Relaxed structures from a DFT study of an O vacancy holding one H in amorphous Ga-Zn oxide (Ga:Zn = 2:1)

They can include metastable forms and reference structures, such as a clean host or a free molecule. Learned potentials proposed many of the starting structures, and made any amorphous part.

A periodic cell (Ga48HO95Zn24, charge +1), relaxed in r2SCAN:
168
Lattice="12.7739 0 0 0 12.7739 0 0 0 12.7739" pbc="T T T"
O 5.351 9.952 0.002
Ga 8.994 1.664 0.096
Ga 0.866 4.543 0.111
O 7.102 4.904 0.334
Ga 4.662 11.672 0.345
O 2.825 11.592 0.446
Ga 3.577 5.554 0.58
Ga 9.087 11.49 0.557
Ga 4.21 8.512 0.749
Zn 3.44 2.875 1.032
O 10.789 7.897 0.969
O 0.062 10.024 1.064
Ga 1.951 10.038 1.082
O 9.857 0.268 1.234
O 12.687 0.824 1.208
Ga 11.5 6.231 1.209
Ga 7.077 9.004 1.241
Zn 1.708 0.14 1.368
O 7.923 2.428 1.483
O 2.181 4.603 1.502
O 7.734 10.707 1.512
Ga 6.543 3.763 1.737
O 12.616 3.881 1.742
Zn 8.366 5.891 1.711
O 10.111 5.11 1.822
O 2.97 1.37 1.925
O 5.393 12.377 1.853
O 8.222 7.777 2.067
O 5.583 8.357 2.11
Ga 11.289 0.657 2.341
O 3.025 8.918 2.288
O 5.077 2.98 2.435
O 4.228 5.907 2.424
Ga 9.832 8.447 2.502
O 10.392 10.164 2.464
O 12.672 6.468 2.585
Ga 11.081 3.823 2.738
O 1.356 11.383 2.712
Ga 12.299 10.599 2.795
Zn 4.559 1.066 2.957
O 7.061 5.118 2.963
Ga 8.556 1.741 3.115
O 10.408 2.143 3.085
Ga 1.018 4.697 3.072
Ga 6.606 11.825 3.115
Zn 2.985 7.177 3.311
Zn 6.004 6.859 3.422
O 8.223 12.728 3.475
Zn 4.082 4.318 3.583
O 11.523 12.145 3.592
Zn 4.592 9.435 3.65
Zn 9.63 11.417 3.81
O 2.269 3.555 3.974
O 10.28 7.42 4.011
O 12.701 9.214 4.04
O 6.283 10.289 4.003
Ga 12.17 7.382 4.098
O 12.063 4.256 4.275
O 1.689 6.101 4.251
Ga 2.168 11.812 4.268
O 5.632 0.257 4.43
O 7.819 2.533 4.561
O 2.923 0.647 4.749
O 4.436 7.58 4.672
Zn 7.213 4.346 4.766
O 3.48 10.632 4.792
O 7.323 7.535 4.854
Ga 2.131 2.241 5.174
O 5.255 4.423 5.178
Zn 7.392 9.437 5.25
Ga 8.963 6.918 5.315
O 9.099 10.398 5.336
Zn 7.116 0.973 5.464
O 0.827 11.572 5.552
O 0.386 1.772 5.708
O 8.797 5.1 5.706
Ga 12.101 3.321 5.839
Ga 0.242 9.792 5.773
O 12.48 7.156 5.912
Zn 4.435 0.194 6.017
Ga 1.13 5.961 5.979
Ga 4.258 7.138 6.412
Ga 12.757 0.129 6.485
Ga 4.912 3.272 6.529
O 10.506 2.817 6.649
Ga 3.281 10.252 6.563
O 10.945 12.651 6.611
O 8.311 0.12 6.707
O 3.129 2.819 6.65
O 1.727 9.257 6.691
Ga 10.159 10.941 6.713
O 0.481 4.457 6.83
O 5.671 1.564 6.888
O 9.467 7.779 6.883
O 11.595 9.83 6.858
O 2.561 6.554 7.009
Ga 9.695 1.19 7.25
Ga 9.348 4.292 7.282
O 4.14 8.83 7.33
O 6.86 9.684 7.387
O 3.464 11.881 7.394
Zn 11.357 7.92 7.452
O 5.602 6.821 7.732
H 10.913 4.995 7.786
O 5.955 3.87 7.917
Ga 8.455 8.825 7.976
Zn 7.53 11.62 7.989
Zn 2.14 3.583 8.084
Ga 1.928 8.034 8.091
O 8.463 2.635 8.208
O 9.216 10.502 8.302
O 0.502 12.664 8.255
Ga 5.665 8.613 8.404
Ga 6.551 2.059 8.55
O 8.359 5.341 8.534
Ga 6.5 5.456 8.583
O 0.168 8.169 8.68
O 0.534 2.847 8.826
Ga 12.193 4.288 8.813
Ga 2.236 12.093 8.817
O 10.274 0.917 9.083
O 6.943 0.269 9.172
O 10.589 7.303 9.408
O 7.722 7.912 9.4
Ga 11.848 0.001 9.535
O 3.13 4.467 9.497
O 2.031 10.408 9.53
O 0.345 5.642 9.735
O 2.69 7.523 9.671
O 2.695 0.768 9.83
Ga 9.532 2.456 9.791
Ga 8.997 6.573 9.801
Zn 0.169 9.908 9.797
O 11.435 11.046 9.816
O 10.802 3.743 9.944
O 5.1 9.155 10.038
O 5.563 2.375 10.106
Ga 12.236 7.206 10.198
Ga 2.202 5.846 10.256
Zn 1.262 1.96 10.354
Zn 9.642 10.611 10.357
Zn 4.41 0.942 10.467
O 6.29 5.258 10.474
O 7.619 10.708 10.614
Zn 4.587 3.945 10.661
Zn 3.144 9.174 10.671
Ga 7.031 12.46 10.911
O 12.574 0.742 11.006
O 8.334 2.662 11.211
Ga 6.439 9.448 11.24
O 9.068 5.562 11.342
O 12.449 8.628 11.313
Ga 7.662 4.357 11.419
O 5.327 12.517 11.607
Zn 10.666 4.417 11.779
O 0.9 2.915 12.038
O 8.374 0.072 12.084
O 2.096 5.719 12.053
Zn 6.275 6.533 12.12
O 7.248 8.186 12.293
O 10.094 10.363 12.275
O 12.086 5.582 12.373
Ga 12.269 1.787 12.485
O 2.688 8.986 12.5
O 10.609 2.593 12.611
O 4.356 4 12.588
O 4.511 6.951 12.581
Ga 11.528 9.287 12.743

A periodic cell (Ga48HO95Zn24, charge +1), relaxed in HSE06:
168
Lattice="12.7739 0 0 0 12.7739 0 0 0 12.7739" pbc="T T T"
O 5.345 9.952 0
Ga 8.993 1.662 0.09
Ga 0.865 4.536 0.121
O 7.106 4.897 0.324
Ga 4.664 11.668 0.35
Ga 9.081 11.49 0.545
O 2.832 11.574 0.462
Ga 3.577 5.546 0.575
Ga 4.217 8.509 0.748
Zn 3.424 2.885 1.041
O 10.813 7.886 0.982
O 0.072 10.015 1.072
Ga 1.958 10.024 1.081
O 9.852 0.264 1.224
O 12.683 0.819 1.2
Ga 11.515 6.22 1.238
Ga 7.085 8.992 1.233
Zn 1.706 0.127 1.377
O 7.924 2.422 1.475
O 2.184 4.591 1.501
O 7.749 10.686 1.496
Ga 6.55 3.76 1.725
Zn 8.377 5.876 1.712
O 12.624 3.885 1.765
O 5.416 12.37 1.844
O 2.995 1.342 1.893
O 10.126 5.109 1.855
O 8.235 7.767 2.044
O 5.591 8.356 2.102
Ga 11.286 0.65 2.326
O 3.033 8.912 2.285
O 5.085 2.982 2.415
O 4.223 5.899 2.416
Ga 9.835 8.438 2.495
O 10.407 10.144 2.477
O 12.677 6.467 2.617
O 1.355 11.382 2.725
Ga 11.092 3.816 2.759
Ga 12.305 10.594 2.8
Zn 4.584 1.069 2.925
O 7.061 5.111 2.95
Ga 8.564 1.728 3.097
O 10.41 2.137 3.064
Ga 1.032 4.676 3.083
Ga 6.598 11.83 3.131
Zn 2.991 7.165 3.31
Zn 6.005 6.862 3.415
O 8.222 12.72 3.457
Zn 4.091 4.31 3.58
O 11.519 12.141 3.573
Zn 4.584 9.433 3.656
Zn 9.631 11.408 3.8
O 2.278 3.519 3.958
O 10.272 7.426 4.014
O 6.274 10.293 4.003
Ga 12.152 7.398 4.104
O 12.706 9.218 4.052
O 12.07 4.235 4.292
O 1.721 6.06 4.255
Ga 2.163 11.812 4.279
O 5.632 0.261 4.427
O 7.837 2.524 4.54
Zn 7.225 4.332 4.748
O 4.434 7.577 4.675
O 2.91 0.644 4.766
O 7.33 7.542 4.841
O 3.468 10.633 4.806
Ga 2.131 2.239 5.187
O 5.27 4.391 5.167
Zn 7.39 9.443 5.247
Ga 8.956 6.917 5.315
O 9.09 10.418 5.344
Zn 7.115 0.989 5.46
O 0.818 11.579 5.557
O 0.39 1.778 5.733
O 8.794 5.103 5.709
Ga 0.249 9.8 5.778
Ga 12.106 3.324 5.862
O 12.49 7.154 5.903
Zn 4.428 0.204 6.015
Ga 1.133 5.96 5.967
Ga 4.251 7.163 6.418
Ga 12.754 0.133 6.493
Ga 4.913 3.274 6.532
Ga 3.28 10.261 6.576
O 10.945 12.649 6.621
O 8.308 0.142 6.714
O 3.129 2.837 6.651
O 10.505 2.821 6.658
O 1.725 9.276 6.714
Ga 10.159 10.941 6.714
O 0.486 4.468 6.834
O 11.588 9.827 6.837
O 5.67 1.569 6.887
O 9.457 7.786 6.874
O 2.552 6.579 6.999
Ga 9.699 1.194 7.254
Ga 9.343 4.291 7.28
O 4.154 8.845 7.324
Zn 11.349 7.922 7.433
O 6.864 9.683 7.391
O 3.458 11.886 7.404
O 5.594 6.824 7.732
H 10.921 4.998 7.78
O 5.95 3.874 7.917
Ga 8.454 8.829 7.974
Zn 7.54 11.629 7.987
Zn 2.142 3.611 8.084
Ga 1.905 8.03 8.09
O 8.457 2.641 8.213
O 9.217 10.5 8.3
O 0.499 12.674 8.259
Ga 5.672 8.615 8.403
Ga 6.548 2.058 8.548
O 8.354 5.346 8.52
Ga 6.498 5.459 8.574
O 0.153 8.186 8.673
O 0.543 2.874 8.839
Ga 12.192 4.298 8.833
Ga 2.231 12.103 8.823
O 10.278 0.934 9.081
O 6.935 0.267 9.178
O 10.577 7.306 9.396
O 7.723 7.906 9.384
Ga 11.843 0.009 9.533
O 3.12 4.496 9.503
O 2.023 10.431 9.551
O 0.33 5.664 9.746
O 2.662 7.532 9.669
O 2.694 0.766 9.842
Ga 9.529 2.465 9.787
Ga 8.991 6.57 9.789
Zn 0.167 9.922 9.813
O 11.43 11.06 9.815
O 10.794 3.751 9.94
O 5.106 9.152 10.034
O 5.546 2.373 10.088
Ga 12.221 7.231 10.176
Ga 2.187 5.86 10.271
Zn 1.256 1.959 10.357
Zn 9.646 10.605 10.367
Zn 4.415 0.929 10.47
O 6.298 5.255 10.464
O 7.618 10.706 10.625
Zn 4.585 3.95 10.652
Zn 3.142 9.18 10.667
Ga 7.03 12.454 10.912
O 12.566 0.749 11
O 8.335 2.668 11.205
Ga 6.429 9.455 11.245
O 9.066 5.56 11.326
O 12.43 8.631 11.311
Ga 7.664 4.359 11.412
O 5.332 12.512 11.613
Zn 10.667 4.419 11.779
O 0.893 2.912 12.047
O 8.374 0.074 12.078
O 2.088 5.716 12.063
Zn 6.265 6.527 12.111
O 7.231 8.185 12.284
O 10.106 10.362 12.285
O 12.085 5.56 12.409
Ga 12.266 1.782 12.482
O 2.696 8.982 12.501
O 10.606 2.582 12.596
O 4.345 3.999 12.577
O 4.508 6.946 12.589
Ga 11.533 9.282 12.757

A periodic cell (Ga48HO95Zn24, charge -1), relaxed in r2SCAN:
168
Lattice="12.7739 0 0 0 12.7739 0 0 0 12.7739" pbc="T T T"
Ga 8.977 1.643 0.108
Ga 0.93 4.505 0.106
O 7.114 4.913 0.334
O 2.825 11.598 0.412
Ga 4.668 11.714 0.352
Ga 3.639 5.537 0.549
Ga 9.092 11.468 0.51
Ga 4.214 8.521 0.701
Zn 3.514 2.857 1
O 10.811 7.881 0.974
O 0.077 10.017 1.025
Ga 1.961 10.037 1.029
O 9.84 0.243 1.238
O 12.69 0.792 1.181
Ga 11.534 6.227 1.219
Ga 7.069 9.016 1.166
Zn 1.718 0.146 1.347
O 7.926 2.429 1.489
O 2.237 4.556 1.485
O 7.75 10.693 1.484
Zn 8.395 5.879 1.64
Ga 6.565 3.789 1.74
O 12.671 3.82 1.784
O 10.149 5.096 1.832
O 3.022 1.345 1.872
O 5.364 12.35 1.913
O 8.214 7.767 1.98
O 5.586 8.389 2.074
O 3.022 8.927 2.236
Ga 11.284 0.658 2.312
O 5.105 2.982 2.431
O 4.275 5.89 2.373
O 10.409 10.154 2.441
Ga 9.798 8.457 2.469
O 12.694 6.476 2.594
Ga 12.306 10.614 2.747
O 1.362 11.417 2.698
Ga 11.117 3.81 2.756
Zn 4.555 1.087 3.001
O 7.106 5.141 2.96
Ga 8.559 1.748 3.119
O 10.416 2.134 3.084
Ga 1.083 4.63 3.061
Zn 3.006 7.173 3.214
Ga 6.577 11.84 3.197
Zn 6.049 6.904 3.395
O 8.204 12.741 3.467
Zn 4.117 4.328 3.586
Zn 4.583 9.447 3.644
O 11.522 12.143 3.558
Zn 9.615 11.415 3.753
O 2.329 3.495 3.951
Ga 12.126 7.431 4.043
O 10.246 7.455 4
O 12.727 9.24 4
O 6.266 10.291 4.052
O 1.792 6.035 4.175
Ga 2.183 11.879 4.25
O 12.072 4.255 4.294
O 5.629 0.294 4.488
O 7.843 2.581 4.55
O 4.41 7.597 4.58
O 2.951 0.699 4.779
Zn 7.242 4.401 4.78
O 7.328 7.576 4.836
O 3.412 10.621 4.769
O 5.288 4.459 5.161
Ga 2.178 2.302 5.27
O 9.074 10.412 5.267
Ga 8.946 6.971 5.357
Zn 7.336 9.479 5.399
Zn 7.106 1.067 5.495
O 0.835 11.641 5.524
O 0.418 1.788 5.732
Ga 0.256 9.878 5.712
O 8.792 5.146 5.787
O 12.475 7.138 5.823
Ga 12.131 3.338 5.873
Ga 1.129 5.953 5.863
Zn 4.438 0.318 6.106
Ga 4.185 7.167 6.323
Ga 12.736 0.155 6.491
Ga 5.007 3.469 6.647
Ga 3.255 10.288 6.56
O 10.926 12.68 6.559
O 8.293 0.189 6.707
O 3.224 2.904 6.7
O 10.518 2.861 6.67
O 0.649 4.413 6.7
O 11.575 9.9 6.743
Ga 10.083 10.964 6.674
O 1.658 9.336 6.758
O 5.702 1.699 6.918
O 2.466 6.635 6.933
O 9.46 7.792 6.935
O 4.172 8.875 7.199
Ga 9.708 1.208 7.251
Zn 11.33 8.018 7.268
Ga 9.342 4.309 7.352
O 6.891 9.695 7.404
O 3.425 11.923 7.393
O 5.391 6.69 7.594
O 6.218 4.05 7.922
H 11.116 4.928 7.853
Zn 7.526 11.622 7.998
Zn 2.146 3.729 8.065
Ga 1.742 7.993 8.055
Ga 8.447 8.74 8.233
O 9.179 10.584 8.236
O 8.526 2.672 8.255
Ga 5.623 8.541 8.341
O 0.464 12.669 8.257
Ga 6.615 2.154 8.56
Ga 6.716 5.777 8.623
O 12.722 8.06 8.63
O 8.653 5.436 8.699
O 0.579 2.86 8.782
Ga 2.186 12.083 8.821
Ga 12.203 4.258 8.946
O 10.285 0.903 9.072
O 7.11 7.64 9.1
O 6.949 0.319 9.166
O 3.19 4.553 9.469
O 1.935 10.414 9.527
Ga 11.803 12.691 9.549
O 2.577 7.588 9.618
O 0.445 5.606 9.732
O 9.534 8.371 9.709
Ga 9.568 2.421 9.838
Zn 0.114 9.792 9.811
O 11.428 10.974 9.833
O 2.691 0.722 9.863
Ga 9.702 6.514 9.942
O 4.981 9.273 9.945
O 5.517 2.414 10.027
O 10.885 3.633 10.098
Ga 12.032 7.025 10.184
Zn 1.25 1.933 10.304
Ga 2.232 5.897 10.26
Zn 9.67 10.24 10.325
Zn 4.431 0.952 10.427
O 6.355 5.248 10.479
Zn 4.662 4.03 10.605
Zn 3.106 9.22 10.614
O 7.563 10.683 10.577
Ga 7.049 12.439 10.879
O 12.553 0.733 10.975
O 8.35 2.666 11.232
Ga 6.315 9.482 11.166
O 12.423 8.504 11.274
Ga 7.739 4.403 11.415
O 9.164 5.559 11.496
O 5.355 12.583 11.634
Zn 10.683 4.365 11.919
O 0.914 2.882 12.017
Zn 6.308 6.563 12.001
O 8.37 0.064 12.075
O 2.153 5.704 12.057
O 7.192 8.243 12.209
O 10.129 10.346 12.281
O 12.154 5.509 12.439
Ga 12.277 1.762 12.461
O 4.546 6.957 12.544
O 2.679 8.977 12.451
O 4.404 3.988 12.55
O 10.62 2.546 12.7
Ga 11.547 9.243 12.698
O 5.311 9.989 12.751

A periodic cell (Ga48HO95Zn24, charge -1), relaxed in HSE06:
168
Lattice="12.7739 0 0 0 12.7739 0 0 0 12.7739" pbc="T T T"
Ga 8.977 1.643 0.1
Ga 0.927 4.504 0.11
O 7.118 4.904 0.325
O 2.831 11.583 0.432
Ga 4.669 11.711 0.36
Ga 3.637 5.532 0.546
Ga 9.089 11.469 0.487
Ga 4.224 8.52 0.701
Zn 3.496 2.87 1.011
O 10.825 7.873 0.979
O 0.09 10.009 1.037
Ga 1.969 10.022 1.023
O 9.836 0.238 1.225
O 12.687 0.796 1.176
Ga 11.541 6.219 1.238
Ga 7.082 9.002 1.159
Zn 1.715 0.135 1.361
O 7.923 2.421 1.48
O 2.235 4.543 1.481
O 7.773 10.667 1.457
Zn 8.401 5.864 1.64
Ga 6.568 3.784 1.726
O 3.038 1.326 1.849
O 12.671 3.831 1.8
O 10.157 5.096 1.856
O 5.383 12.344 1.909
O 8.228 7.755 1.966
O 5.597 8.391 2.068
O 3.032 8.924 2.231
Ga 11.278 0.651 2.297
O 5.109 2.985 2.416
O 4.263 5.886 2.367
Ga 9.805 8.444 2.464
O 10.428 10.13 2.457
O 12.69 6.483 2.611
O 1.358 11.425 2.718
Ga 11.122 3.806 2.771
Ga 12.315 10.61 2.757
O 7.099 5.134 2.946
Zn 4.572 1.092 2.974
Ga 8.562 1.734 3.102
O 10.413 2.129 3.059
Ga 1.093 4.614 3.066
Zn 3.008 7.166 3.213
Ga 6.56 11.853 3.226
Zn 6.052 6.912 3.392
O 11.514 12.141 3.539
O 8.198 12.733 3.451
Zn 4.125 4.325 3.584
Zn 4.575 9.447 3.653
Zn 9.612 11.404 3.737
O 2.333 3.48 3.949
Ga 12.122 7.443 4.048
O 10.246 7.457 4.005
O 12.737 9.243 4.014
O 6.254 10.299 4.06
O 1.796 6.018 4.169
O 12.071 4.234 4.307
Ga 2.175 11.884 4.266
O 5.625 0.304 4.49
O 7.857 2.57 4.531
O 4.406 7.596 4.582
O 2.935 0.702 4.798
Zn 7.251 4.387 4.759
O 7.339 7.58 4.828
O 3.399 10.627 4.785
O 5.3 4.435 5.154
Ga 2.174 2.308 5.283
O 9.07 10.433 5.271
Ga 8.946 6.966 5.357
Zn 7.34 9.482 5.395
Zn 7.104 1.082 5.496
O 0.825 11.648 5.534
Ga 0.263 9.884 5.721
O 0.418 1.795 5.756
O 8.788 5.143 5.785
O 12.481 7.135 5.817
Ga 12.134 3.345 5.895
Ga 1.132 5.954 5.852
Zn 4.425 0.331 6.11
Ga 4.179 7.188 6.328
Ga 12.733 0.161 6.502
Ga 5.01 3.469 6.647
Ga 3.253 10.296 6.573
O 10.926 12.68 6.571
O 8.29 0.208 6.715
O 3.229 2.917 6.701
O 10.515 2.87 6.688
O 0.667 4.418 6.69
O 11.57 9.895 6.727
Ga 10.086 10.962 6.675
O 1.657 9.351 6.781
O 5.7 1.703 6.92
O 2.458 6.66 6.917
O 9.457 7.79 6.928
O 4.187 8.89 7.191
Ga 9.712 1.208 7.257
Ga 9.319 4.298 7.345
Zn 11.331 8.016 7.255
O 6.897 9.691 7.408
O 3.418 11.926 7.405
O 5.38 6.692 7.589
H 11.148 4.944 7.841
O 6.214 4.052 7.921
Zn 7.537 11.626 8
Zn 2.154 3.747 8.07
Ga 1.725 7.989 8.055
Ga 8.446 8.737 8.225
O 9.18 10.579 8.23
O 8.516 2.671 8.258
Ga 5.63 8.539 8.337
O 0.461 12.68 8.265
Ga 6.609 2.148 8.56
Ga 6.711 5.776 8.614
O 12.715 8.069 8.63
O 8.654 5.433 8.682
O 0.586 2.889 8.795
Ga 2.18 12.091 8.831
Ga 12.203 4.275 8.956
O 10.285 0.914 9.074
O 7.113 7.626 9.075
O 6.937 0.314 9.172
O 3.187 4.576 9.479
O 1.93 10.432 9.548
O 2.564 7.591 9.613
Ga 11.797 12.696 9.55
O 0.442 5.624 9.743
O 9.52 8.364 9.704
Ga 9.565 2.429 9.833
Zn 0.112 9.801 9.822
O 11.426 10.984 9.829
O 2.688 0.722 9.873
Ga 9.694 6.508 9.93
O 4.992 9.259 9.944
O 5.502 2.41 10.012
O 10.876 3.64 10.083
Ga 12.029 7.039 10.18
Zn 1.241 1.933 10.305
Ga 2.226 5.908 10.273
Zn 9.68 10.223 10.327
Zn 4.434 0.941 10.432
O 6.362 5.244 10.472
Zn 4.663 4.031 10.6
Zn 3.109 9.221 10.606
O 7.559 10.685 10.59
Ga 7.044 12.436 10.881
O 12.544 0.738 10.973
O 8.35 2.67 11.225
Ga 6.31 9.488 11.173
O 12.414 8.51 11.277
Ga 7.74 4.403 11.408
O 9.162 5.551 11.48
O 5.356 12.58 11.642
Zn 10.69 4.368 11.903
O 0.903 2.885 12.023
Zn 6.297 6.554 11.997
O 8.369 0.069 12.066
O 2.147 5.706 12.066
O 7.174 8.237 12.203
O 10.149 10.35 12.284
O 2.692 8.973 12.45
Ga 12.274 1.76 12.46
O 4.395 3.989 12.544
O 12.151 5.5 12.46
O 4.543 6.954 12.555
O 10.615 2.538 12.679
Ga 11.555 9.24 12.714
O 5.307 9.99 12.748

A periodic cell (Ga48HO95Zn24, charge +1), relaxed in r2SCAN:
168
Lattice="12.7739 0 0 0 12.7739 0 0 0 12.7739" pbc="T T T"
O 4.705 4.007 0.214
Ga 0.922 4.521 0.171
O 7.268 5 0.263
O 2.825 11.563 0.394
Ga 4.67 11.644 0.416
Ga 9.085 11.537 0.464
Ga 3.639 5.595 0.727
Ga 4.218 8.504 0.747
O 10.819 7.915 0.891
O 0.078 10.036 0.997
Ga 1.957 10.018 1.033
O 12.679 0.793 1.131
O 9.781 0.358 1.177
Ga 11.509 6.249 1.167
Ga 7.083 9.035 1.217
Zn 1.712 0.123 1.319
O 7.787 2.441 1.272
Zn 3.38 2.966 1.361
O 7.746 10.732 1.39
Ga 6.277 3.82 1.477
O 2.224 4.546 1.593
Zn 8.353 5.917 1.702
O 3.072 1.261 1.844
O 12.639 3.864 1.763
O 10.115 5.164 1.823
O 8.235 7.811 2.046
O 5.33 12.321 1.961
O 5.589 8.4 2.112
Ga 11.27 0.681 2.26
O 3.004 8.929 2.272
Ga 9.853 8.498 2.404
O 10.41 10.214 2.359
O 4.134 6.005 2.533
O 12.708 6.473 2.542
Ga 11.055 3.835 2.684
Ga 12.309 10.651 2.726
O 1.349 11.435 2.686
Ga 8.516 1.659 2.827
O 5.088 3.066 2.761
O 6.881 5.179 2.787
O 10.369 2.166 2.943
Zn 4.545 1.088 3.058
Ga 0.95 4.708 3.14
Ga 6.544 11.853 3.239
Zn 5.955 6.937 3.446
Zn 2.896 7.283 3.429
O 8.193 12.698 3.397
O 11.495 12.185 3.521
Zn 4.574 9.473 3.644
Zn 3.919 4.446 3.725
Zn 9.613 11.415 3.727
O 10.33 7.522 3.921
O 2.159 3.543 4.046
Ga 12.207 7.447 4.028
O 12.714 9.277 3.974
O 6.292 10.266 4.03
Ga 2.157 11.902 4.246
O 7.923 2.483 4.321
Zn 7.114 4.187 4.325
O 11.968 4.279 4.263
O 1.619 6.101 4.333
O 5.628 0.295 4.515
O 4.399 7.681 4.732
O 3.471 10.706 4.724
O 2.871 0.742 4.789
O 7.378 7.468 4.825
Ga 9.071 6.957 5.247
Zn 7.426 9.373 5.214
O 9.089 10.414 5.267
Zn 7.157 1.093 5.428
Ga 2.099 2.322 5.357
O 4.614 4.941 5.502
O 0.781 11.656 5.493
H 9.354 5.39 5.572
Ga 0.229 9.856 5.718
O 0.291 1.92 5.837
O 12.447 7.251 5.849
Ga 11.875 3.402 5.85
Zn 4.407 0.394 6.109
Ga 1.014 6.009 6.077
O 7.044 4.199 6.186
Ga 4.282 6.643 6.251
Ga 12.735 0.189 6.465
Ga 3.276 10.267 6.478
O 10.213 2.929 6.591
Ga 5.177 3.508 6.558
O 1.71 9.291 6.576
O 10.92 12.688 6.562
O 8.272 0.108 6.668
O 3.311 2.78 6.694
Ga 10.126 10.957 6.659
O 9.459 7.884 6.808
O 11.595 9.894 6.831
O 5.766 1.699 6.883
O 12.733 4.671 6.945
Ga 8.642 3.989 7.015
O 2.521 6.475 7.039
Ga 9.648 1.155 7.23
O 3.464 11.907 7.332
Zn 11.391 7.971 7.377
O 3.934 8.845 7.43
O 6.781 9.64 7.367
O 5.551 6.8 7.722
Ga 8.403 8.846 7.939
Zn 7.431 11.608 7.921
Ga 2.145 8.087 8.025
O 9.154 10.547 8.237
O 0.533 12.703 8.216
O 8.317 2.528 8.278
O 5.585 3.861 8.327
Ga 5.507 8.603 8.313
Zn 2.815 3.378 8.407
O 8.332 5.278 8.357
Ga 6.46 5.448 8.592
O 0.338 8.226 8.595
Ga 6.44 2.028 8.676
O 0.988 2.899 8.79
Ga 12.61 4.271 8.809
Ga 2.278 12.126 8.764
O 10.359 1.019 9.008
O 6.733 0.176 9.127
O 10.869 6.944 9.058
O 7.963 7.861 9.399
Ga 11.883 0.019 9.483
Ga 9.193 6.489 9.528
O 10.991 3.849 9.63
O 2.057 10.491 9.564
O 2.812 0.83 9.725
Ga 9.646 2.594 9.659
O 2.775 7.533 9.7
Zn 0.191 9.944 9.682
O 11.431 11.072 9.717
O 0.571 5.648 9.817
O 3.332 4.418 9.894
Ga 12.402 7.223 10.03
O 5.141 9.121 10.017
Zn 9.636 10.647 10.291
Zn 1.375 1.949 10.394
O 5.685 2.261 10.39
Ga 2.383 5.896 10.394
O 6.41 5.312 10.501
Zn 4.422 0.864 10.59
O 7.633 10.71 10.59
Zn 3.174 9.221 10.657
O 12.637 0.777 10.932
Zn 4.867 3.921 10.931
Ga 7.019 12.449 10.875
O 8.459 2.782 11.081
O 9.306 5.586 11.139
O 12.363 8.64 11.171
Ga 6.451 9.465 11.225
Ga 7.865 4.489 11.377
Zn 10.87 4.441 11.555
O 5.373 12.47 11.696
O 8.445 0.122 11.92
O 0.949 2.915 12.05
Zn 6.354 6.592 12.089
O 2.225 5.683 12.194
O 10.149 10.442 12.2
O 7.295 8.234 12.274
Ga 12.296 1.788 12.429
O 10.658 2.627 12.436
O 12.183 5.552 12.392
O 2.694 8.934 12.476
O 4.59 6.921 12.634
Ga 8.982 1.747 12.701
Ga 11.542 9.311 12.658
O 5.334 9.932 12.761
